Relaxed crystal structures

YCu2Sn2 (P4/nmm), relaxed in r2SCAN:
{"group": "P4/nmm", "origin": 2, "cell": {"a": 4.342, "c": 10.741}, "sites": [["Y", "2c", 0.25, 0.25, 0.235], ["Cu", "2a", 0.75, 0.25, 0], ["Cu", "2c", 0.25, 0.25, 0.6394], ["Sn", "2b", 0.75, 0.25, 0.5], ["Sn", "2c", 0.25, 0.25, 0.8703]]}

YPt2Sn (P63/mmc), relaxed in r2SCAN:
{"group": "P6_3/mmc", "cell": {"a": 4.526, "c": 9.097}, "sites": [["Y", "2c", "1/3", "2/3", 0.25], ["Pt", "4f", "1/3", "2/3", 0.5882], ["Sn", "2a", 0, 0, 0]]}

Y10Sn3Te3 (P-62m), relaxed in r2SCAN:
{"group": "P-62m", "cell": {"a": 9.021, "c": 6.341}, "sites": [["Y", "3f", 0.2471, 0, 0], ["Y", "3g", 0.7514, 0, 0.5], ["Y", "4h", "1/3", "2/3", 0.2489], ["Sn", "3f", 0.6118, 0, 0], ["Te", "3g", 0.3858, 0, 0.5]]}

Y2AuSn (Amm2), relaxed in r2SCAN:
{"group": "Amm2", "cell": {"a": 4.394, "b": 4.221, "c": 11.234}, "sites": [["Y", "2a", 0, 0, 0], ["Y", "2b", 0.5, 0, 0.2804], ["Au", "2a", 0, 0, 0.7341], ["Sn", "2b", 0.5, 0, 0.562]]}

YCuSn2 (P4/nmm), relaxed in r2SCAN:
{"group": "P4/nmm", "origin": 2, "cell": {"a": 4.351, "c": 9.475}, "sites": [["Y", "2c", 0.25, 0.25, 0.236], ["Cu", "2a", 0.75, 0.25, 0], ["Sn", "2b", 0.75, 0.25, 0.5], ["Sn", "2c", 0.25, 0.25, 0.8413]]}

YCuSn2 (Cmcm), relaxed in r2SCAN:
{"group": "Cmcm", "cell": {"a": 4.208, "b": 18.557, "c": 4.667}, "sites": [["Y", "4c", 0, 0.104, 0.25], ["Cu", "4c", 0, 0.3268, 0.25], ["Sn", "4c", 0, 0.4593, 0.25], ["Sn", "4c", 0, 0.7444, 0.25]]}

Y3SnSe2 (C2/c), relaxed in r2SCAN:
{"group": "C2/c", "cell": {"a": 7.277, "b": 12.593, "c": 7.276, "beta": 109.46}, "sites": [["Y", "4c", 0.25, 0.25, 0], ["Y", "8f", 0.2447, 0.0848, 0.4981], ["Sn", "4e", 0, 0.5825, 0.25], ["Se", "4e", 0, 0.2506, 0.25], ["Se", "4e", 0, 0.9167, 0.25]]}

Y3SnSe2 (P-3m1), relaxed in r2SCAN:
{"group": "P-3m1", "cell": {"a": 4.208, "c": 10.264}, "sites": [["Sn", "1a", 0, 0, 0], ["Y", "2d", "1/3", "2/3", 0.1715], ["Se", "2d", "1/3", "2/3", 0.658], ["Y", "1b", 0, 0, 0.5]]}
